Relaxed point defects in Ga2GeSnTe2 (R3m)

Each is one defect in a periodic cell, named by the atoms that it adds and removes. Nearby atoms may have rearranged, and its site needn't be the most stable one. Unless it was free, the lattice is the bulk crystal's, which may come from another functional.

One interstitial Te atom (Ga16Ge8Sn8Te17, charge -1, atomic moments summing to 0.6 μB), loosely relaxed in r2SCAN+rVV10:
49
Lattice="2.0882 -10.8504 0 -10.4408 -3.6168 0 0 -4.8224 -11.8655" pbc="T T T"
Sn -4.203 -9.679 -11.754
Ge -6.279 -18.056 -11.401
Ge -4.18 -14.481 -11.391
Ge -0.044 -14.505 -11.411
Ge -8.395 -14.437 -11.426
Ge 0.025 -7.214 -11.418
Ge -1.962 -10.9 -11.328
Ge -6.403 -10.871 -11.198
Ge -4.236 -7.147 -11.222
Ga -4.202 -14.467 -8.961
Ga -0.052 -14.498 -8.973
Ga -8.418 -14.446 -8.985
Ga -8.368 -7.251 -8.985
Ga -0.016 -7.273 -8.992
Ga -2.02 -10.872 -8.908
Ga -6.41 -10.865 -8.798
Ga -4.228 -7.155 -8.809
Te -6.322 -15.682 -7.808
Te -4.213 -12.032 -7.78
Te -0.009 -4.856 -7.807
Te 0.028 -12.119 -7.692
Te -6.327 -8.42 -7.664
Te -2.092 -8.44 -7.738
Te -8.465 -12.11 -7.626
Te -4.215 -4.743 -7.624
Te -4.741 -14.061 -4.741
Te -1.754 -3.458 -4.601
Te -4.071 -7.369 -4.432
Te -2.11 -10.926 -4.319
Te 0.011 -7.173 -4.292
Te -8.205 -7.046 -4.319
Te -8.55 -14.364 -4.235
Te -6.398 -10.59 -4.25
Ga -4.318 -11.939 -3.193
Ga 0.118 -4.697 -3.203
Ga -8.426 -4.637 -3.173
Ga -0.085 -12.162 -3.089
Ga -8.359 -11.972 -3.065
Ga -2.053 -8.491 -3.15
Ga -6.171 -8.195 -3.04
Ga -2.83 -5.403 -2.824
Te -5.077 -4.059 -2.464
Sn -0.015 -4.769 -0.564
Sn -4.204 -12.062 -0.541
Sn -2.112 -8.445 -0.509
Sn -8.339 -4.768 -0.527
Sn -8.395 -12.048 -0.441
Sn -6.263 -8.396 -0.416
Sn -2.133 -1.27 -0.449

One interstitial Ge atom (Ga16Ge9Sn8Te16, charge -2), loosely relaxed in r2SCAN+rVV10:
49
Lattice="2.0882 -10.8504 0 -10.4408 -3.6168 0 0 -4.8224 -11.8655" pbc="T T T"
Ge -2.046 -10.807 -11.597
Ge -8.378 -14.477 -11.527
Ge 0.004 -7.311 -11.472
Ge -6.175 -18.109 -11.356
Ge -4.138 -14.498 -11.445
Ge -0.018 -14.367 -11.362
Ge -4.152 -7.243 -11.44
Ge -6.316 -10.917 -11.309
Ga -2.014 -10.859 -9.155
Ga -8.346 -14.494 -9.089
Ga -4.143 -14.559 -9.029
Ga 0.141 -14.516 -8.974
Ga -4.179 -7.271 -9.012
Ga 0.003 -7.199 -9.005
Ga -6.296 -10.919 -8.908
Ga -8.382 -7.337 -8.933
Ge 0.052 -4.896 -8.177
Te -4.099 -12.104 -7.896
Te 0.009 -12.035 -7.851
Te -2.072 -8.499 -7.869
Te -6.26 -15.71 -7.85
Te -8.37 -12.15 -7.776
Te -6.214 -8.493 -7.757
Te -4.152 -4.855 -7.819
Te -0.978 -4.274 -5.879
Te -4.284 -14.429 -4.421
Te -2.114 -10.764 -4.426
Te -8.059 -7.186 -4.362
Te -4.064 -7.165 -4.413
Te -8.332 -14.569 -4.35
Te -6.217 -10.836 -4.31
Te 0.179 -7.47 -4.341
Ga 0.154 -4.877 -3.527
Ga -4.102 -12.054 -3.162
Ga -2.034 -8.385 -3.161
Ga -8.215 -12.199 -3.07
Ga -6.056 -8.403 -3.104
Ga -8.345 -4.853 -3.088
Te -2.398 -3.449 -3.137
Ga -0.083 -11.709 -2.98
Ga -4.541 -4.901 -3.031
Sn 0.043 -4.816 -0.811
Sn -2.087 -8.429 -0.555
Sn -8.286 -12.119 -0.453
Sn -4.146 -12.077 -0.54
Sn -6.23 -8.462 -0.484
Sn -8.35 -4.837 -0.46
Sn -4.289 -4.867 -0.43
Sn -2.063 -1.105 -0.382

One interstitial Ge atom (Ga16Ge9Sn8Te16, charge -4), loosely relaxed in r2SCAN+rVV10:
49
Lattice="2.0882 -10.8504 0 -10.4408 -3.6168 0 0 -4.8224 -11.8655" pbc="T T T"
Ge -4.087 -7.179 -11.567
Ge -6.267 -10.827 -11.461
Ge -2.179 -10.732 -11.544
Ge -0.074 -7.149 -11.51
Ge -6.246 -18.039 -11.399
Ge -4.159 -14.417 -11.426
Ge 0.001 -14.599 -11.337
Ge -8.214 -14.415 -11.328
Ga -4.197 -7.234 -9.152
Ga -2.044 -10.684 -9.147
Ga 0.013 -7.172 -9.081
Ga -4.173 -14.479 -8.995
Ga -6.215 -10.867 -9.044
Ga -8.337 -7.22 -8.98
Ga -8.268 -14.321 -8.907
Ga 0.028 -14.282 -8.877
Ge 0.071 -11.785 -8.809
Te -4.089 -12.014 -7.875
Te -6.218 -8.484 -7.864
Te -2.094 -8.341 -7.858
Te -4.202 -4.925 -7.902
Te -8.287 -11.899 -7.773
Te 0.058 -4.825 -7.797
Te -6.234 -15.659 -7.737
Te -0.477 -12.845 -6.468
Te -4.163 -14.341 -4.382
Te -4.245 -7.237 -4.381
Te -2.028 -4.425 -4.376
Te -8.3 -14.376 -4.302
Te -6.324 -10.802 -4.311
Te -2.242 -10.599 -4.343
Te -8.393 -7.2 -4.281
Te 0.09 -7.357 -4.191
Ga -0.058 -12.403 -3.645
Ga -6.262 -8.419 -3.173
Ga -4.289 -4.88 -3.199
Ga -4.178 -11.922 -3.132
Ga -8.327 -4.73 -3.14
Ga -8.274 -12.123 -2.976
Ga -2.145 -8.358 -3.021
Ga 0.082 -4.983 -2.962
Sn -2.081 -1.15 -0.881
Sn -6.231 -8.399 -0.578
Sn -4.266 -4.751 -0.644
Sn -4.164 -12.015 -0.505
Sn -8.358 -4.776 -0.507
Sn -8.396 -12.026 -0.371
Sn -2.018 -8.391 -0.416
Sn 0.076 -4.81 -0.373

One interstitial Ge atom (Ga16Ge9Sn8Te16, charge -1, atomic moments summing to 0.6 μB), loosely relaxed in r2SCAN+rVV10:
49
Lattice="2.0882 -10.8504 0 -10.4408 -3.6168 0 0 -4.8224 -11.8655" pbc="T T T"
Ge 0.016 -7.323 -11.554
Ge -8.351 -14.44 -11.47
Ge -2.064 -10.841 -11.497
Ge -4.192 -14.485 -11.408
Ge -0.042 -14.378 -11.44
Ge -6.255 -10.845 -11.384
Ge -4.162 -7.201 -11.381
Ge -6.141 -18.11 -11.272
Ga -2.058 -10.862 -9.068
Ga 0.013 -7.213 -9.132
Ga -4.175 -14.513 -8.993
Ga 0.041 -14.465 -9.03
Ga -8.351 -14.433 -9.032
Ga -6.249 -10.859 -8.965
Ga -8.285 -7.272 -8.851
Ga -4.153 -7.24 -8.95
Ge 0.036 -4.835 -8.497
Te -2.026 -8.487 -7.86
Te -6.273 -15.658 -7.788
Te -4.126 -12.079 -7.837
Te -8.363 -12.036 -7.817
Te 0.029 -12.047 -7.822
Te -4.172 -4.803 -7.802
Te -6.179 -8.483 -7.693
Te -0.856 -5.395 -6.175
Te -4.215 -14.424 -4.355
Te -2.138 -10.786 -4.377
Te -8.277 -7.182 -4.364
Te -4.142 -7.115 -4.37
Te -8.326 -14.484 -4.274
Te -6.248 -10.819 -4.293
Te -2.218 -3.369 -4.093
Te 0.139 -7.506 -4.05
Ga 0.026 -4.845 -3.332
Ga -4.148 -12.037 -3.125
Ga -6.194 -8.376 -3.124
Ga -2.17 -8.449 -3.108
Ga -8.321 -4.817 -3.079
Ga -4.255 -4.743 -3.062
Ga -0.068 -11.811 -2.987
Ga -8.148 -12.189 -2.92
Sn 0.009 -4.873 -0.69
Sn -4.16 -12.055 -0.506
Sn -6.242 -8.415 -0.497
Sn -2.154 -8.43 -0.526
Sn -8.337 -4.806 -0.46
Sn -4.19 -4.789 -0.448
Sn -2.073 -1.139 -0.399
Sn -8.251 -12.096 -0.327

One interstitial Ga atom (Ga17Ge8Sn8Te16, charge +3), loosely relaxed in r2SCAN+rVV10:
49
Lattice="2.0882 -10.8504 0 -10.4408 -3.6168 0 0 -4.8224 -11.8655" pbc="T T T"
Ge -4.164 -14.423 -11.807
Ge -6.288 -18.054 -11.374
Ge -8.351 -14.469 -11.391
Ge -0.001 -14.48 -11.384
Ge -6.246 -10.87 -11.366
Ge -4.137 -7.214 -11.363
Ge -2.051 -10.879 -11.345
Ge -0.015 -7.257 -11.306
Ga -4.145 -14.455 -9.449
Ga -8.418 -14.373 -8.96
Ga 0.12 -14.384 -8.962
Ga -6.384 -10.883 -8.931
Ga -1.935 -10.85 -8.913
Ga -8.347 -7.411 -8.945
Ga -4.202 -7.403 -8.937
Ga -0.054 -7.26 -8.886
Te -6.138 -15.638 -7.998
Te -4.249 -4.791 -7.955
Te -4.152 -12.191 -7.912
Te -8.386 -12.063 -7.655
Te -6.267 -8.519 -7.667
Te -0.014 -4.849 -7.673
Te 0.081 -12.07 -7.645
Te -2.106 -8.493 -7.649
Ga -4.165 -14.521 -6.44
Te -8.396 -7.153 -4.363
Te 0.076 -7.158 -4.383
Te -8.339 -14.417 -4.293
Te -6.244 -10.796 -4.322
Te -2.053 -10.819 -4.33
Te -4.148 -7.188 -4.324
Te -2.078 -3.584 -4.299
Te -4.169 -14.486 -3.847
Ga -1.98 -8.375 -3.193
Ga -6.296 -8.346 -3.171
Ga -8.326 -11.996 -3.095
Ga 0.018 -12.028 -3.076
Ga 0.031 -4.802 -3.097
Ga -4.147 -11.843 -3.045
Ga -8.535 -4.897 -2.959
Ga -3.963 -4.907 -2.968
Sn -6.348 -8.395 -0.561
Sn -1.99 -8.394 -0.575
Sn -8.372 -12.043 -0.458
Sn -4.163 -12.114 -0.448
Sn -0.002 -4.808 -0.45
Sn -2.051 -1.206 -0.442
Sn -8.372 -4.827 -0.327
Sn -4.144 -4.829 -0.339

One interstitial Ga atom (Ga17Ge8Sn8Te16, charge +2, atomic moments summing to 0.6 μB), relaxed in r2SCAN+rVV10:
49
Lattice="2.0882 -10.8504 0 -10.4408 -3.6168 0 0 -4.8224 -11.8655" pbc="T T T"
Ge -4.166 -14.398 -11.658
Ge -6.288 -18.064 -11.416
Ge -8.362 -14.458 -11.426
Ge 0.012 -14.471 -11.408
Ge -6.259 -10.853 -11.406
Ge -4.139 -7.219 -11.394
Ge -2.01 -10.883 -11.339
Ge -0.027 -7.269 -11.305
Ga -4.152 -14.442 -9.292
Ga -8.413 -14.415 -8.996
Ga 0.079 -14.434 -8.982
Ga -6.352 -10.885 -8.977
Ga -8.36 -7.367 -8.992
Ga -4.185 -7.353 -8.968
Ga -1.952 -10.855 -8.921
Ga -0.049 -7.275 -8.889
Te -6.207 -15.671 -7.965
Te -4.154 -12.113 -7.879
Te -4.213 -4.816 -7.909
Te -8.371 -12.081 -7.7
Te 0.073 -12.094 -7.678
Te -6.27 -8.5 -7.739
Te -2.109 -8.489 -7.669
Te -0.004 -4.853 -7.714
Ga -4.208 -14.504 -6.273
Te -8.365 -7.166 -4.393
Te 0.055 -7.165 -4.389
Te -8.341 -14.426 -4.336
Te -6.235 -10.805 -4.341
Te -2.055 -10.819 -4.339
Te -4.146 -7.19 -4.34
Te -2.087 -3.578 -4.341
Te -6.238 -3.641 -3.596
Ga -6.274 -8.362 -3.167
Ga -2 -8.382 -3.178
Ga -8.326 -12.005 -3.127
Ga 0.023 -12.029 -3.097
Ga 0.028 -4.78 -3.144
Ga -4.142 -11.811 -3.007
Ga -8.564 -4.921 -2.97
Ga -3.916 -4.931 -2.945
Sn -6.324 -8.402 -0.552
Sn -2.011 -8.404 -0.556
Sn -8.366 -12.035 -0.495
Sn 0 -4.798 -0.501
Sn -2.048 -1.203 -0.461
Sn -4.164 -12.059 -0.415
Sn -8.403 -4.838 -0.36
Sn -4.11 -4.847 -0.331

One interstitial Sn atom (Ga16Ge8Sn9Te16, charge +2), relaxed in r2SCAN+rVV10:
49
Lattice="2.0882 -10.8504 0 -10.4408 -3.6168 0 0 -4.8224 -11.8655" pbc="T T T"
Ge -4.243 -14.48 -11.465
Ge 0.002 -14.472 -11.45
Ge -2.112 -10.873 -11.467
Ge -6.32 -18.111 -11.37
Ge -8.354 -14.495 -11.414
Ge -6.323 -10.875 -11.403
Ge -4.214 -7.223 -11.4
Ge -0.025 -7.279 -11.347
Ga -4.251 -14.526 -9.058
Ga -2.093 -10.873 -9.057
Ga 0.037 -14.524 -9.045
Ga -8.237 -14.43 -9.004
Ga -6.437 -10.836 -8.986
Ga -4.218 -7.429 -8.993
Ga -8.413 -7.274 -8.947
Ga -0.046 -7.288 -8.925
Te -4.231 -12.082 -7.906
Te 0.022 -12.085 -7.876
Te -4.196 -4.882 -7.905
Te -6.263 -15.715 -7.734
Te -8.392 -12.112 -7.7
Te -6.316 -8.49 -7.73
Te -2.126 -8.525 -7.742
Te -0.04 -4.875 -7.726
Sn -2.104 -13.316 -6.035
Te -8.406 -14.461 -4.353
Te -6.279 -10.827 -4.369
Te -8.383 -7.221 -4.387
Te 0.002 -7.233 -4.363
Te -4.197 -7.192 -4.34
Te -4.258 -14.481 -4.194
Te -2.123 -10.824 -4.194
Te -2.084 -3.634 -4.156
Ga -6.283 -8.419 -3.152
Ga -8.332 -12.05 -3.136
Ga -2.095 -8.291 -3.083
Ga -8.535 -4.909 -3.061
Ga 0.126 -4.904 -3.078
Ga -4.268 -12.026 -3.039
Ga 0.021 -12.02 -3.017
Ga -4.227 -4.856 -3.008
Sn -8.358 -12.063 -0.511
Sn -2.122 -8.48 -0.47
Sn -6.313 -8.432 -0.529
Sn -0.009 -4.838 -0.457
Sn -4.246 -12.084 -0.435
Sn -8.418 -4.834 -0.446
Sn -4.23 -4.831 -0.404
Sn -2.093 -1.228 -0.412

One interstitial Sn atom (Ga16Ge8Sn9Te16, charge +1, atomic moments summing to 0.5 μB), relaxed in r2SCAN+rVV10:
49
Lattice="2.0882 -10.8504 0 -10.4408 -3.6168 0 0 -4.8224 -11.8655" pbc="T T T"
Ge -4.242 -14.48 -11.461
Ge -6.322 -18.119 -11.367
Ge -8.343 -14.49 -11.423
Ge -0.003 -14.476 -11.441
Ge -6.331 -10.876 -11.422
Ge -2.113 -10.868 -11.447
Ge -4.214 -7.241 -11.4
Ge -0.031 -7.283 -11.32
Ga -4.249 -14.521 -9.049
Ga 0.028 -14.51 -9.03
Ga -8.265 -14.448 -9.005
Ga -2.089 -10.87 -9.035
Ga -6.421 -10.844 -9.007
Ga -4.214 -7.403 -8.986
Ga -8.406 -7.265 -8.943
Ga -0.047 -7.291 -8.9
Te -4.233 -12.079 -7.897
Te 0.03 -12.08 -7.851
Te -4.193 -4.879 -7.89
Te -6.254 -15.707 -7.731
Te -8.37 -12.11 -7.716
Te -6.309 -8.493 -7.749
Te -2.136 -8.531 -7.722
Te -0.037 -4.859 -7.725
Sn -2.109 -13.287 -6.039
Te -8.423 -14.474 -4.359
Te -6.284 -10.847 -4.36
Te -8.396 -7.216 -4.364
Te -4.181 -7.186 -4.358
Te -0.004 -7.225 -4.335
Te -4.257 -14.488 -4.229
Te -2.133 -10.831 -4.183
Te -2.083 -3.631 -4.178
Ga -6.271 -8.416 -3.177
Ga -8.343 -12.068 -3.137
Ga -2.096 -8.307 -3.084
Ga -8.499 -4.877 -3.07
Ga 0.106 -4.877 -3.066
Ga -4.267 -12.054 -3.046
Ga 0.022 -12.033 -3.023
Ga -4.222 -4.851 -3.038
Sn -6.309 -8.433 -0.554
Sn -8.361 -12.065 -0.511
Sn -2.122 -8.471 -0.468
Sn -4.244 -12.09 -0.437
Sn -8.435 -4.844 -0.448
Sn -4.229 -4.841 -0.43
Sn -0.004 -4.839 -0.45
Sn -2.095 -1.236 -0.413

Ge in place of one Te atom (Ga16Ge9Sn8Te15, charge -1, atomic moments summing to 0.5 μB), loosely relaxed in r2SCAN+rVV10:
48
Lattice="2.0882 -10.8504 0 -10.4408 -3.6168 0 0 -4.8224 -11.8655" pbc="T T T"
Ge -6.266 -18.092 -11.369
Ge -8.384 -14.464 -11.374
Ge -4.173 -14.476 -11.373
Ge -0.01 -14.502 -11.404
Ge -6.254 -10.843 -11.402
Ge -2.097 -10.824 -11.402
Ge -4.155 -7.254 -11.423
Ge -0.026 -7.24 -11.406
Ga -0.001 -14.523 -8.97
Ga -6.256 -10.873 -8.978
Ga -2.092 -10.876 -8.975
Ga -4.161 -7.278 -8.99
Ga -0.016 -7.259 -8.973
Ga -8.373 -14.501 -8.949
Ga -4.174 -14.503 -8.95
Ga -8.36 -7.268 -8.943
Te -8.351 -12.075 -7.763
Te -6.248 -8.471 -7.751
Te -6.266 -15.705 -7.739
Te -4.17 -12.088 -7.748
Te -0.012 -12.113 -7.745
Te -2.081 -8.473 -7.739
Te -4.165 -4.874 -7.743
Te -0.007 -4.858 -7.717
Te -8.333 -14.407 -4.276
Te -4.187 -14.43 -4.29
Te -6.267 -10.809 -4.263
Te -2.105 -10.802 -4.283
Te -8.335 -7.206 -4.259
Te -4.185 -7.222 -4.276
Te 0.011 -7.213 -4.262
Ge -2.092 -3.577 -4.225
Ga 0.019 -12.17 -3.235
Ga -4.025 -4.721 -3.212
Ga -0.147 -4.698 -3.189
Ga -8.344 -12.022 -3.053
Ga -4.161 -12.037 -3.078
Ga -2.08 -8.41 -3.075
Ga -8.333 -4.789 -3.081
Ga -6.251 -8.401 -3.048
Sn -2.093 -1.216 -0.558
Sn -8.367 -4.826 -0.452
Sn -4.183 -4.826 -0.55
Sn -0.009 -4.817 -0.526
Sn -8.36 -12.055 -0.43
Sn -4.175 -12.063 -0.446
Sn -6.277 -8.448 -0.425
Sn -2.092 -8.425 -0.445

Ga in place of one Te atom (Ga17Ge8Sn8Te15, charge -3), loosely relaxed in r2SCAN+rVV10:
48
Lattice="2.0882 -10.8504 0 -10.4408 -3.6168 0 0 -4.8224 -11.8655" pbc="T T T"
Ge -6.266 -18.1 -11.37
Ge -4.156 -14.487 -11.367
Ge -8.443 -14.447 -11.369
Ge -6.235 -10.844 -11.393
Ge -2.077 -10.821 -11.376
Ge -4.12 -7.298 -11.419
Ge -0.058 -7.276 -11.412
Ge -0.014 -14.523 -11.339
Ga -6.282 -10.902 -8.972
Ga -4.178 -7.291 -8.996
Ga -0.027 -7.286 -8.99
Ga -8.426 -14.527 -8.928
Ga -4.164 -14.513 -8.948
Ga -0.006 -14.515 -8.906
Ga -2.056 -10.897 -8.947
Ga -8.351 -7.279 -8.948
Te -6.261 -15.709 -7.747
Te -8.379 -12.098 -7.734
Te -4.18 -12.095 -7.744
Te -6.255 -8.499 -7.736
Te -2.094 -8.481 -7.721
Te -4.183 -4.898 -7.711
Te 0.02 -4.887 -7.718
Te -0.007 -12.14 -7.595
Ga -2.105 -3.512 -4.904
Te -8.347 -14.426 -4.21
Te -4.178 -14.441 -4.226
Te -6.284 -10.824 -4.206
Te -2.102 -10.827 -4.235
Te -8.339 -7.216 -4.194
Te -4.18 -7.226 -4.225
Te 0 -7.224 -4.233
Ga 0.027 -12.434 -3.281
Ga -3.756 -4.596 -3.306
Ga -0.398 -4.569 -3.322
Ga -4.159 -12.049 -3.062
Ga -2.084 -8.436 -3.071
Ga -8.333 -4.788 -3.059
Ga -8.382 -12.045 -3.027
Ga -6.245 -8.397 -3.02
Sn -4.155 -4.862 -0.61
Sn -0.036 -4.823 -0.639
Sn -2.096 -1.199 -0.598
Sn -8.38 -12.056 -0.401
Sn -4.148 -12.089 -0.428
Sn -6.287 -8.467 -0.391
Sn -2.07 -8.421 -0.433
Sn -8.381 -4.855 -0.428

Ga in place of one Te atom (Ga17Ge8Sn8Te15, charge -2, atomic moments summing to 0.5 μB), relaxed in r2SCAN+rVV10:
48
Lattice="2.0882 -10.8504 0 -10.4408 -3.6168 0 0 -4.8224 -11.8655" pbc="T T T"
Ge -6.266 -18.112 -11.368
Ge -4.164 -14.492 -11.374
Ge -0.009 -14.523 -11.376
Ge -6.252 -10.858 -11.388
Ge -2.095 -10.822 -11.41
Ge -4.133 -7.285 -11.444
Ge -0.054 -7.266 -11.426
Ge -8.401 -14.471 -11.346
Ga -4.167 -14.522 -8.95
Ga -6.282 -10.908 -8.97
Ga -2.087 -10.887 -8.982
Ga -4.164 -7.289 -9.014
Ga -0.036 -7.27 -8.995
Ga -8.38 -14.515 -8.921
Ga 0.002 -14.511 -8.946
Ga -8.362 -7.286 -8.941
Te -4.174 -12.104 -7.753
Te -6.247 -8.493 -7.76
Te -6.254 -15.725 -7.728
Te -8.383 -12.086 -7.742
Te -0.016 -12.112 -7.691
Te -2.092 -8.484 -7.742
Te -4.162 -4.892 -7.737
Te -0.004 -4.877 -7.706
Te -8.334 -14.4 -4.261
Te -4.213 -14.438 -4.273
Te -2.12 -10.787 -4.274
Te -4.197 -7.237 -4.262
Te 0.022 -7.239 -4.252
Ga -2.1 -3.57 -4.34
Te -6.272 -10.813 -4.239
Te -8.313 -7.218 -4.242
Ga 0.012 -12.21 -3.303
Ga -3.99 -4.706 -3.277
Ga -0.186 -4.69 -3.259
Ga -4.161 -12.044 -3.074
Ga -2.086 -8.408 -3.068
Ga -8.349 -4.799 -3.072
Ga -8.344 -12.035 -3.036
Ga -6.245 -8.405 -3.029
Sn -4.195 -4.857 -0.598
Sn -0.001 -4.839 -0.581
Sn -2.097 -1.206 -0.613
Sn -8.366 -12.063 -0.412
Sn -4.163 -12.087 -0.44
Sn -6.283 -8.468 -0.404
Sn -2.079 -8.429 -0.436
Sn -8.377 -4.856 -0.441

Sn in place of one Te atom (Ga16Ge8Sn9Te15, charge -2), relaxed in r2SCAN+rVV10:
48
Lattice="2.0882 -10.8504 0 -10.4408 -3.6168 0 0 -4.8224 -11.8655" pbc="T T T"
Ge -6.264 -18.089 -11.38
Ge -4.164 -14.476 -11.375
Ge -8.403 -14.443 -11.37
Ge -6.249 -10.84 -11.385
Ge -2.084 -10.821 -11.392
Ge -4.139 -7.27 -11.416
Ge -0.044 -7.257 -11.407
Ge -0.006 -14.489 -11.346
Ga -4.172 -14.498 -8.956
Ga -6.276 -10.886 -8.965
Ga -2.079 -10.867 -8.968
Ga -8.342 -7.263 -8.96
Ga -4.181 -7.276 -8.995
Ga -0.019 -7.276 -8.986
Ga -8.386 -14.497 -8.942
Ga -0.003 -14.493 -8.919
Te -6.26 -15.701 -7.746
Te -8.367 -12.081 -7.736
Te -4.173 -12.082 -7.749
Te -0.007 -12.083 -7.681
Te -6.252 -8.479 -7.741
Te -2.093 -8.466 -7.732
Te -4.185 -4.88 -7.739
Te 0.025 -4.872 -7.747
Sn -2.089 -3.548 -4.722
Te -2.105 -10.799 -4.255
Te -8.346 -14.411 -4.229
Te -4.203 -14.441 -4.249
Te -6.269 -10.817 -4.233
Te -8.32 -7.213 -4.23
Te -4.183 -7.226 -4.241
Te 0.019 -7.229 -4.248
Ga 0.011 -12.234 -3.198
Ga -3.953 -4.684 -3.217
Ga -0.195 -4.678 -3.224
Ga -4.156 -12.042 -3.071
Ga -2.078 -8.416 -3.067
Ga -8.347 -4.794 -3.061
Ga -8.352 -12.034 -3.036
Ga -6.24 -8.401 -3.034
Sn -4.175 -4.844 -0.559
Sn -0.014 -4.82 -0.573
Sn -2.096 -1.181 -0.546
Sn -4.159 -12.071 -0.442
Sn -8.368 -12.043 -0.414
Sn -6.276 -8.447 -0.413
Sn -2.077 -8.421 -0.435
Sn -8.375 -4.84 -0.434

Sn in place of one Te atom (Ga16Ge8Sn9Te15, charge -1, atomic moments summing to 0.6 μB), loosely relaxed in r2SCAN+rVV10:
48
Lattice="2.0882 -10.8504 0 -10.4408 -3.6168 0 0 -4.8224 -11.8655" pbc="T T T"
Ge -6.267 -18.095 -11.357
Ge -8.388 -14.462 -11.361
Ge -4.172 -14.475 -11.367
Ge -0.009 -14.499 -11.399
Ge -6.254 -10.843 -11.396
Ge -2.094 -10.822 -11.403
Ge -4.156 -7.256 -11.426
Ge -0.029 -7.244 -11.407
Ga -0.004 -14.521 -8.966
Ga -6.263 -10.877 -8.974
Ga -2.096 -10.871 -8.975
Ga -4.162 -7.291 -8.992
Ga -0.02 -7.272 -8.973
Ga -8.373 -14.501 -8.937
Ga -4.175 -14.503 -8.946
Ga -8.353 -7.265 -8.932
Te -8.357 -12.075 -7.752
Te -4.172 -12.086 -7.75
Te -6.264 -15.704 -7.73
Te -0.019 -12.111 -7.737
Te -6.246 -8.476 -7.745
Te -2.084 -8.475 -7.728
Te -4.167 -4.884 -7.747
Te -0.009 -4.865 -7.72
Sn -2.087 -3.567 -4.463
Te -8.321 -14.383 -4.267
Te -4.224 -14.428 -4.282
Te -2.12 -10.768 -4.274
Te -8.297 -7.21 -4.253
Te -4.199 -7.24 -4.273
Te 0.036 -7.241 -4.258
Te -6.261 -10.81 -4.249
Ga 0.018 -12.088 -3.232
Ga -4.081 -4.751 -3.217
Ga -0.085 -4.735 -3.196
Ga -4.16 -12.036 -3.071
Ga -2.085 -8.385 -3.07
Ga -8.348 -4.795 -3.072
Ga -8.328 -12.021 -3.037
Ga -6.24 -8.41 -3.032
Sn -4.184 -4.83 -0.55
Sn -2.094 -1.211 -0.556
Sn -0.004 -4.82 -0.532
Sn -8.357 -12.052 -0.418
Sn -4.178 -12.063 -0.438
Sn -6.279 -8.45 -0.413
Sn -2.091 -8.423 -0.441
Sn -8.368 -4.828 -0.444

Sn in place of one Ga atom (Ga15Ge8Sn9Te16, charge -1), relaxed in r2SCAN+rVV10:
48
Lattice="2.0882 -10.8504 0 -10.4408 -3.6168 0 0 -4.8224 -11.8655" pbc="T T T"
Ge -8.424 -14.434 -11.464
Ge -4.192 -14.465 -11.363
Ge -6.254 -10.862 -11.372
Ge -2.036 -10.814 -11.403
Ge -0.018 -7.301 -11.374
Ge -4.176 -7.244 -11.364
Ge -6.282 -18.091 -11.331
Ge 0.002 -14.485 -11.329
Ga -8.386 -14.478 -9.036
Ga -6.244 -10.899 -8.957
Ga -2.084 -10.856 -8.977
Ga -4.196 -14.482 -8.944
Ga -0.008 -14.503 -8.902
Ga -8.358 -7.261 -8.909
Ga -4.174 -7.27 -8.945
Ga -0.017 -7.291 -8.944
Te -6.305 -15.673 -7.774
Te -8.335 -12.103 -7.76
Te 0.009 -12.064 -7.752
Te -4.153 -12.082 -7.731
Te -6.25 -8.495 -7.739
Te -2.099 -8.478 -7.714
Te -4.207 -4.864 -7.725
Te 0.005 -4.875 -7.688
Te -7.857 -6.925 -4.482
Te -2.499 -3.349 -4.496
Te 0.018 -7.714 -4.447
Te -8.319 -14.552 -4.242
Te -4.26 -14.385 -4.226
Te -6.263 -10.833 -4.244
Te -2.167 -10.777 -4.228
Te -4.052 -7.187 -4.239
Sn 0.059 -4.792 -3.736
Ga -8.31 -12.142 -3.061
Ga -0.062 -12.001 -3.067
Ga -6.15 -8.389 -3.083
Ga -4.231 -4.752 -3.078
Ga -4.157 -12.034 -3.023
Ga -2.038 -8.421 -2.996
Ga -8.326 -4.824 -2.996
Sn -0.031 -4.795 -0.709
Sn -6.279 -8.444 -0.461
Sn -4.17 -4.828 -0.45
Sn -8.366 -12.061 -0.434
Sn -4.191 -12.061 -0.406
Sn -2.084 -8.429 -0.388
Sn -8.376 -4.838 -0.385
Sn -2.088 -1.211 -0.434
